Relaxed structures: amorphous Si56Mg32Ba12 oxynitride with 46% N

A learned potential made each cell by melting and quenching, and DFT then relaxed it at 0 K.

A cell of the glass, with its volume free (Ba5Mg14N26O30Si25), relaxed in r2SCAN+rVV10:
100
Lattice="10.9045 0 0 0 10.9045 0 0 0 10.9045" pbc="T T T"
Si 3.948 1.95 0.325
N 4.3 6.022 0.569
N 5.062 3.17 0.671
O 9.087 0.181 0.842
Si 7.648 6.18 0.798
Si 5.131 7.552 0.752
O 10.857 7.414 0.943
Ba 0.66 4.832 1.01
Si 1.57 7.97 1.135
Mg 1.094 0.41 1.259
O 4.382 8.836 1.427
Ba 8.536 2.796 1.516
O 1.753 9.514 1.529
N 2.98 1.44 1.59
N 6.577 7.176 1.671
O 8.748 5.485 1.753
N 0.426 2.551 2.239
N 2.283 7.007 2.362
Si 9.25 10.514 2.415
Mg 3.757 5.529 2.501
Si 2.123 2.524 2.588
O 9.308 8.894 2.688
O 2.664 4.012 2.76
N 10.832 0.051 2.992
Mg 9.388 6.911 3.041
Mg 3.165 9.142 2.967
N 8.099 0.533 3.285
Ba 5.449 1.197 3.355
Si 6.459 7.052 3.363
Si 0.203 1.574 3.646
O 5.616 5.597 3.601
O 5.443 8.201 3.819
Si 1.615 7.006 3.944
O 1.896 1.782 4.125
N 0.084 6.277 4.072
O 7.795 7.095 4.248
Mg 10.685 9.307 4.181
O 1.614 8.62 4.337
O 4.126 10.202 4.466
O 4.661 3.361 4.571
Si 8.76 0.599 4.878
Si 5.678 4.56 4.913
N 10.053 1.811 4.966
O 7.213 3.965 5.148
N 2.403 5.966 5.173
Si 5.062 9.038 5.198
Mg 2.672 3.571 5.265
Si 0.592 5.482 5.543
Mg 8.056 8.612 5.597
N 9.389 10.109 5.577
O 7.475 1.366 5.749
O 3.972 8.004 5.843
N 0.685 3.839 5.855
N 6.293 9.432 6.23
N 5.156 5.432 6.317
Si 3.623 6.471 6.329
Ba 2.141 10.411 6.257
Si 10.581 2.637 6.387
Si 7.545 2.925 6.422
Mg 6.077 0.432 6.892
N 0.014 6.171 6.918
N 9.062 3.022 7.228
N 3.319 3.61 7.181
O 4.244 0.753 7.422
Si 4.934 4.049 7.449
O 8.895 8.023 7.407
O 0.594 1.621 7.492
N 6.224 2.925 7.463
Mg 9.541 10.026 7.619
Si 10.437 7.506 7.702
O 0.442 8.888 7.668
O 3.387 6.692 7.878
Ba 6.497 7.248 8.153
Mg 0.217 4.907 8.463
Si 3.003 3.768 8.804
N 8.962 0.699 8.897
Si 3.636 0.78 8.901
Si 9.092 2.432 8.915
O 2.861 10.259 9.075
Si 0.793 1.862 9.215
N 4.661 4.346 9.202
O 10.528 6.786 9.286
N 2.597 2.173 9.472
N 10.601 3.14 9.497
O 1.966 4.826 9.491
Mg 1.139 9.453 9.48
Mg 6.13 2.448 9.554
Mg 3.13 6.477 9.707
O 7.933 2.918 9.939
N 9.96 9.246 9.95
O 5.298 8.126 10.132
N 0.502 0.514 10.201
N 4.765 0.834 10.197
Si 9.751 10.871 10.22
Si 9.903 7.73 10.497
O 2.106 7.913 10.497
O 8.403 7.12 10.625
Mg 4.101 9.669 10.552
Si 5.163 4.691 10.843
O 6.759 5.162 10.796

A cell of the glass, with its volume free (Ba6Mg14N26O31Si25), relaxed in r2SCAN+rVV10:
102
Lattice="11.0376 0 0 0 11.0376 0 0 0 11.0376" pbc="T T T"
Mg 6.222 1.26 0.052
O 4.408 1.838 0.406
Mg 9.472 2.548 0.506
N 1.716 2.161 0.674
O 8.217 5.859 0.843
O 4.213 8.943 0.804
Si 9.884 5.785 0.884
Mg 10.785 8.443 0.879
Si 6.959 4.782 0.956
Ba 6.898 8.49 1.011
O 10.316 4.238 1.093
Mg 1.331 4.281 1.342
Si 4.049 5.68 1.277
Si 2.78 8.36 1.371
O 10.985 10.219 1.387
O 3.289 4.322 1.793
N 5.663 5.472 1.949
N 7.315 3.497 2.04
N 10.592 6.819 1.996
N 10.375 1.533 2.112
Mg 3.706 2.448 2.112
N 3.146 6.878 2.134
Si 1.003 1.876 2.228
Si 10.087 10.942 2.551
N 8.464 10.408 2.739
O 2.102 0.804 2.919
N 2.235 9.052 2.904
O 1.226 3.238 3.131
Si 6.218 4.231 3.173
O 5 3.044 3.58
Mg 5.481 6.795 3.723
Si 10.621 6.922 3.673
Si 2.499 7.479 3.681
N 6.896 8.168 3.806
Si 1.715 10.467 3.804
Ba 9.46 3.374 3.901
Si 8.212 9.156 3.966
N 11.029 10.693 4.083
Mg 7.437 0.537 4.226
O 5.44 0.556 4.274
O 9.646 5.781 4.322
N 1.152 6.742 4.371
N 9.752 8.295 4.406
N 6.479 5.15 4.538
Ba 2.921 4.524 4.748
O 3.795 7.241 4.674
Mg 7.94 6.646 4.815
Si 5.415 2.037 4.93
Si 10.096 9.795 5.237
O 2.43 10.501 5.242
N 7.092 2.322 5.332
N 8.419 10.195 5.414
Ba 4.754 9.567 5.798
O 4.248 2.401 6.03
Mg 7.26 4.481 6.296
O 9.341 4.209 6.446
O 10.836 9.795 6.705
Ba 10.836 6.329 6.77
O 7.7 6.376 6.794
Si 7.338 1.919 7.001
Ba 1.406 0.927 7.099
O 6.447 0.605 7.347
Mg 7.605 10.097 7.363
N 9.036 1.876 7.595
O 6.447 8.583 7.554
Si 9.801 3.43 7.78
N 6.635 3.25 7.886
O 0.406 3.55 7.938
Mg 4.638 2.637 7.972
Si 6.876 7.11 7.967
Si 10.349 9.708 8.326
O 5.492 6.276 8.392
O 9.93 8.108 8.383
O 1.712 6.756 8.668
O 3.971 4.294 8.797
N 8.972 10.508 8.772
Mg 3.652 7.171 9.003
O 8.983 4.11 9.081
N 3.606 9.146 9.084
Si 9.03 1.086 9.18
O 2.903 1.983 9.169
N 0.699 10.147 9.151
Mg 1.996 3.86 9.258
Si 7.476 3.424 9.362
O 7.75 7.058 9.364
Si 5.088 5.164 9.634
Si 9.239 7.559 9.777
Si 2.069 9.486 9.793
O 10.364 1.565 10.002
N 7.842 1.939 10.174
Si 1.114 6.601 10.174
N 6.457 4.391 10.371
N 10.418 6.455 10.361
Si 4.28 9.92 10.473
O 5.747 10.528 10.545
Si 2.956 1.464 10.747
O 1.621 5.163 10.702
N 4.302 6.158 10.721
N 2.772 10.799 10.793
Mg 0.454 0.345 10.932
O 9.122 8.644 10.935
N 1.685 8.152 11.003

A cell of the glass, with its volume free (Ba5Mg15N26O31Si25), relaxed in r2SCAN+rVV10:
102
Lattice="10.9489 0 0 0 10.9489 0 0 0 10.9489" pbc="T T T"
Mg 8.173 2.768 0.168
O 2.088 4.479 0.211
N 9.891 4.13 0.281
Mg 3.134 7.386 0.293
Mg 2.153 1.323 0.612
O 4.348 8.796 0.903
O 2.486 10.474 0.943
N 6.929 9.839 1.114
N 10.163 9.757 1.118
Si 10.02 0.562 1.168
O 0.367 1.522 1.189
N 4.622 5.991 1.275
Mg 1.101 9.344 1.308
N 6.979 1.843 1.446
Mg 0.691 3.487 1.437
Mg 3.777 4.173 1.585
Mg 6.76 6.195 1.576
N 1.615 7.456 1.61
Si 6.349 0.345 1.832
N 4.633 0.56 1.827
Si 3.792 10.027 1.805
O 2.724 2.57 1.949
Mg 9.285 4.575 2.234
O 8.684 6.453 2.21
O 7.29 4.382 2.357
Mg 4.288 7.577 2.631
Si 6.614 2.932 2.666
Si 7.187 9.155 2.68
N 9.501 0.511 2.89
Si 3.909 1.83 2.886
Si 10.061 9.77 2.896
N 4.994 3.144 3.064
O 6.249 7.842 3.054
O 10.855 3.945 3.212
Si 1.129 7.68 3.224
O 3.663 9.38 3.292
N 8.748 8.776 3.376
N 0.699 9.412 3.462
N 6.786 10.702 3.485
Si 9.188 7.127 3.627
Si 8.099 0.783 3.868
N 10.802 6.796 3.887
O 7.589 2.354 3.955
O 2.539 7.142 4.192
N 3.163 1.156 4.258
Mg 0.862 5.136 4.54
Mg 2.354 10.192 4.515
Ba 10.947 2.009 4.857
O 8.259 6.542 4.941
O 2.2 3.718 5.065
Ba 5.97 5.013 5.054
O 8.719 0.396 5.35
Si 3.046 2.315 5.499
Ba 6.239 9.347 5.837
Si 2.611 7.247 5.877
N 4.421 3.061 6.205
O 2.143 8.841 6.2
N 1.579 6.036 6.462
Si 8.667 7 6.506
O 8.773 8.586 6.541
O 2.041 1.639 6.591
N 4.13 6.883 6.609
O 8.799 2.592 6.728
Mg 3.031 4.601 6.715
N 6.496 0.964 6.78
Si 8.18 0.991 6.803
O 9.957 6.11 6.858
Si 5.643 2.369 7.119
O 6.641 3.769 7.36
O 7.433 6.564 7.515
Si 0.421 6.38 7.646
Mg 10.03 9.476 7.738
Si 8.138 3.489 7.947
Si 1.714 9.039 7.925
N 9.02 0.219 8.05
O 0.967 10.459 8.097
Si 4.099 7.428 8.274
N 0.434 7.953 8.264
Mg 1.406 1.389 8.36
O 2.921 3.88 8.618
O 9.079 4.587 8.64
O 5.077 2.109 8.665
O 5.648 7.965 8.661
N 3.192 8.793 8.684
N 10.733 2.412 9.039
N 0.633 5.263 9.035
Si 7.04 7.111 9.075
Si 9.395 1.355 9.242
O 7.971 2.412 9.174
Si 3.917 2.858 9.47
Si 10.377 3.996 9.589
N 3.625 6.192 9.554
O 8.175 8.161 9.609
Si 2.226 5.038 9.652
Ba 4.998 10.442 9.743
O 2.923 1.647 9.858
N 6.575 5.97 10.237
O 4.656 3.836 10.578
Si 4.993 5.549 10.619
N 9.05 0.828 10.791
Mg 8.447 9.785 10.757
Ba 10.253 6.92 10.945

A cell of the glass, with its volume free (Ba5Mg14N26O30Si25), relaxed in r2SCAN+rVV10:
100
Lattice="10.9269 0 0 0 10.9269 0 0 0 10.9269" pbc="T T T"
O 4.445 1.222 0.004
Ba 7.18 1.552 0.149
N 0.24 7.003 0.208
N 10.802 10.072 0.158
O 9.342 3.657 0.303
O 5.714 5.313 0.26
Si 6.732 6.579 0.507
N 0.997 4.341 0.815
Si 1.509 10.454 0.78
Si 10.763 8.543 1.021
N 6.161 7.959 1.167
Mg 3.584 2.431 1.318
Mg 7.781 9.328 1.45
Si 10.431 3.764 1.53
Si 0.833 5.909 1.472
O 7.903 5.883 1.506
O 2.102 0.797 1.668
N 1.255 9.037 1.882
N 9.418 8.204 2.032
N 3.827 8.802 1.952
Mg 3.938 10.87 2.143
N 10.323 5.45 2.375
N 2.162 6.394 2.414
Si 9.036 6.625 2.524
Si 5.427 8.707 2.519
N 6.238 10.209 2.452
O 2.895 3.722 2.632
N 10.532 2.648 2.747
Si 2.479 8.109 2.727
N 5.006 1.705 2.785
N 7.997 1.356 2.882
Ba 6.491 4.069 3.12
Si 3.231 5.218 3.199
O 4.719 5.764 3.202
Si 6.49 0.748 3.255
Mg 1.537 2.617 3.657
Si 9.233 2.098 3.786
O 8.496 6.447 4.04
O 5.325 8.419 4.17
Ba 10.908 9.939 4.269
N 3.566 10.727 4.262
Si 4.405 1.257 4.377
Mg 10.038 4.676 4.355
N 2.568 8.236 4.414
O 8.541 3.477 4.472
Si 3.955 9.199 4.835
O 6.01 0.954 4.91
O 2.937 4.885 4.852
N 9.974 1.304 5.138
N 3.272 2.156 5.233
O 0.588 3.525 5.201
Si 3.688 3.668 5.804
O 5.262 3.996 5.84
Mg 9.017 6.933 5.823
Mg 1.426 5.101 6.072
O 10.509 5.678 6.145
Ba 5.667 6.542 6.076
Si 10.714 2.406 6.18
O 10.003 8.466 6.158
Mg 2.597 0.25 6.408
Mg 2.221 8.139 6.368
N 4.071 9.22 6.536
Ba 7.213 2.518 6.849
O 1.093 1.725 7.017
O 8.14 5.573 6.987
O 2.72 6.407 6.99
N 1.242 9.778 7.093
N 9.794 3.262 7.356
N 2.807 3.869 7.35
Si 9.614 4.957 7.411
Si 10.703 9.055 7.505
O 6.32 8.419 7.908
Si 4.853 9.063 8.022
Si 2.093 2.443 8.116
Si 3.054 5.418 8.199
O 3.214 1.218 8.348
O 0.641 7.752 8.485
N 9.52 9.527 8.565
O 4.6 5.398 8.734
Mg 2.037 9.115 8.903
N 10.151 5.445 8.952
O 3.844 8.183 9.01
O 4.984 10.453 8.977
Mg 7.806 8.555 9.119
Mg 10.24 2.864 9.401
O 6.108 3.313 9.462
N 1.99 5.594 9.506
Si 0.469 6.45 9.463
N 1.354 2.796 9.553
Si 3.781 0.397 9.728
O 9.394 1.168 9.721
Si 9.547 10.503 9.925
Si 5.081 4.409 9.964
O 7.627 6.837 10.11
Si 1.964 4.098 10.384
N 2.66 10.228 10.433
Mg 8.982 5.492 10.55
O 8.099 10.001 10.618
O 3.635 3.864 10.688
Mg 4.187 8.565 10.908

A cell of the glass, with its volume free (Ba6Mg14N26O31Si25), relaxed in r2SCAN+rVV10:
102
Lattice="11.0169 0 0 0 11.0169 0 0 0 11.0169" pbc="T T T"
O 8.389 4.871 0.226
O 11.007 0.296 0.287
O 5.556 10.048 0.375
N 0.652 4.594 0.528
O 3.803 5.71 0.666
O 9.38 9.442 0.708
Si 0.274 2.969 0.784
Si 4.568 4.237 0.756
O 1.136 9.15 0.884
Mg 3.262 1.467 0.999
Mg 7.316 8.79 0.994
N 7.296 0.928 1.084
Ba 10.388 6.844 1.085
Ba 3.64 8.283 1.146
Si 10.859 10.02 1.269
N 6.09 4.095 1.421
Si 7.351 5.17 1.546
N 6.97 6.857 1.587
O 3.501 3.364 1.675
Si 5.929 0.042 1.75
Mg 2.248 4.922 1.974
Mg 9.13 1.135 2.247
N 10.772 2.609 2.332
N 4.735 1.021 2.411
O 2.223 6.766 2.529
N 6.236 9.644 2.657
Mg 6.275 2.555 2.772
N 10.585 10.391 2.893
N 8.334 5.251 3.02
N 8.662 8.355 3.145
Si 7.731 6.844 3.17
O 1.838 1.459 3.569
O 0.09 7.645 3.567
Mg 3.576 2.471 3.66
Si 0.798 2.735 3.677
Mg 9.228 3.558 3.692
O 1.844 4.001 3.726
Si 10.127 8.97 3.722
N 8.017 1.961 3.762
Si 1.725 7.512 3.847
Si 7.255 9.154 3.843
O 2.239 9.065 4.052
Mg 1.197 10.794 4.247
O 5.28 3.416 4.437
N 6.831 7.566 4.606
O 10.693 2.916 4.872
Ba 4.501 10.286 4.914
N 7.519 10.372 4.993
Si 7.846 1.109 5.15
O 2.102 6.744 5.192
N 10.229 9.333 5.385
Ba 4.585 5.906 5.721
N 3.949 1.623 5.769
O 9.218 6.617 5.822
Si 5.241 2.671 5.901
Si 7.671 7.272 6.136
Si 8.798 10.074 6.113
O 6.638 1.74 6.165
Ba 0.618 4.913 6.29
Mg 1.814 8.909 6.294
N 1.729 10.983 6.272
N 9.002 0.721 6.476
Si 10 7.962 6.471
Si 2.57 1.387 6.693
O 1.474 2.587 6.725
Mg 0.002 1.202 6.774
O 3.716 8.472 6.757
O 6.748 6.362 7.036
N 8.431 8.632 6.998
O 5.154 3.658 7.176
N 0.402 7.614 7.203
Mg 7.645 1.34 7.934
Si 3.685 8.279 8.345
O 3.024 1.729 8.455
Mg 4.93 2.603 8.838
O 4.025 6.758 8.778
Si 0.651 7.879 8.846
N 0.37 1.175 8.86
O 2.173 8.743 8.911
O 1.504 3.93 9.037
O 4.724 9.282 9.097
Si 1.637 2.253 9.215
O 9.925 4.628 9.264
N 5.884 0.825 9.436
N 10.627 9.054 9.448
N 7.637 2.735 9.524
Ba 6.576 6.332 9.498
N 8.721 0.194 9.7
N 1.047 6.464 9.681
Mg 3.052 5.43 9.817
Si 0.439 4.94 9.887
Si 10.191 1.052 10.036
Si 9.112 9.479 10.001
Mg 1.419 10.308 10.001
Si 4.843 10.637 10.017
O 7.816 8.518 10.066
Si 8.867 3.672 10.186
O 4.379 3.854 10.174
Si 7.301 1.217 10.416
O 3.326 10.991 10.579
N 9.916 2.52 10.862
O 1.656 2.212 10.953

A cell of the glass, with its volume free (Ba5Mg14N26O30Si25), relaxed in r2SCAN+rVV10:
100
Lattice="10.9202 0 0 0 10.9202 0 0 0 10.9202" pbc="T T T"
N 7.54 9.299 0.118
N 1.637 0.447 0.264
O 8.786 4.045 0.331
Si 2.296 5.368 0.26
Si 6.675 10.715 0.329
N 5.049 3.949 0.425
Si 3.665 2.905 0.46
N 3.615 6.437 0.46
N 6.455 6.61 0.578
N 9.67 7.537 0.648
O 1.215 8.632 0.695
Si 9.315 1.037 0.874
Si 5.121 5.608 0.947
Mg 8.345 5.973 0.903
O 7.652 0.923 1.028
O 2.387 3.9 1.03
N 10.012 10.376 0.966
O 0.965 5.967 1.068
Si 8.897 9.025 1.104
Si 0.815 10.238 1.083
Si 0.258 7.445 1.355
N 5.323 10.173 1.404
N 4.06 1.863 1.811
Si 9.488 3.686 1.805
N 9.965 2.149 1.991
Mg 6.433 8.305 1.991
Si 4.645 0.439 2.372
Mg 5.411 3.404 2.431
Mg 3.395 7.02 2.396
N 9.429 5.072 2.678
N 4.917 5.474 2.741
N 8.348 8.771 2.736
O 1.283 10.2 2.694
Mg 0.712 5.413 3.137
N 0.405 7.569 3.066
Ba 1.633 1.841 3.22
Mg 9.301 7.077 3.542
O 3.044 8.53 3.52
Si 1.431 8.836 3.616
O 2.505 5.81 3.745
N 6.636 2.796 3.945
O 5.891 8.028 3.974
N 4.835 0.28 4.062
Si 3.963 5.198 4.098
Si 8.508 9.726 4.156
O 0.736 3.858 4.255
Mg 8.146 4.289 4.327
O 10.123 10.028 4.337
N 7.813 0.268 4.412
Si 6.471 1.128 4.469
O 4.168 3.624 4.554
O 7.835 6.195 4.557
Mg 4.508 9.129 4.704
Si 6.97 7.472 5.062
O 1.318 9.141 5.244
Si 5.629 3.223 5.306
N 8.165 8.605 5.488
O 4.054 5.97 5.621
O 9.492 3.842 5.733
Si 0.173 4.193 5.711
Si 0.017 10.063 5.735
Si 4.287 0.627 5.867
O 0.426 0.755 5.893
N 5.721 1.621 6.046
N 2.946 1.517 6.102
Mg 2.133 6.768 6.093
O 0.444 5.733 6.156
N 6.232 4.411 6.277
O 6.214 7.104 6.473
N 4.438 9.994 6.6
Si 5.322 5.753 6.71
Si 1.498 1.625 6.809
O 0.939 3.206 6.826
Ba 8.871 1.468 6.939
N 10.137 9.625 7.1
Si 8.528 9.077 7.151
Ba 8.678 5.519 7.502
O 7.609 10.34 7.567
N 2.661 7.816 7.714
Si 3.572 9.198 7.932
Mg 5.869 10.345 8.146
O 4.91 5.637 8.25
O 8.295 7.91 8.295
O 1.183 1.386 8.423
Ba 5.478 3.044 8.759
O 8.008 3.296 8.789
Mg 1.407 3.513 8.966
Ba 0.436 8.486 9.026
O 4.961 8.716 9.016
N 2.922 10.348 9.015
O 10.476 3.975 9.239
Mg 3.579 6.666 9.16
O 2.078 5.272 9.584
Si 2.247 0.843 9.666
Si 9.216 3.212 9.834
Mg 6.784 7.882 9.768
O 5.852 0.319 9.931
N 3.11 2.326 9.876
O 9.495 1.66 10.263
Mg 4.229 9.991 10.505
